Relaxed surfaces of Li2O (P42/mnm)

Miller indices refer to the conventional cell with roughly a = 4.3 Å, c = 2.9 Å. A slab's termination, or an adsorbate's site, needn't be the most stable one. Unless it was free, the lattice is the bulk crystal's, which may come from another functional.

A (101) slab (20 Li and 10 O atoms), relaxed in r2SCAN:
30
Lattice="4.2776 0 0 0 5.2596 0 0 0 25.5698" pbc="T T F"
Li 3.495 0.248 7.19
Li 2.922 2.878 7.19
O 4.209 1.76 7.822
O 2.208 4.39 7.822
Li 1.366 0.721 8.522
Li 0.773 3.351 8.522
Li 3.5 2.001 9.566
Li 2.917 4.631 9.566
O 2.129 0.935 10.294
O 0.01 3.565 10.294
Li 1.353 2.492 11.059
Li 0.785 5.121 11.059
Li 2.918 1.152 12.021
Li 3.498 3.782 12.021
O 0 0.083 12.785
O 2.139 2.712 12.785
Li 0.779 1.643 13.548
Li 1.359 4.273 13.548
Li 3.492 0.303 14.511
Li 2.924 2.933 14.511
O 4.267 1.86 15.276
O 2.149 4.49 15.276
Li 1.361 0.794 16.004
Li 0.778 3.424 16.004
Li 3.504 2.074 17.048
Li 2.912 4.703 17.048
O 2.07 1.035 17.748
O 0.069 3.665 17.748
Li 1.356 2.547 18.38
Li 0.783 5.177 18.38
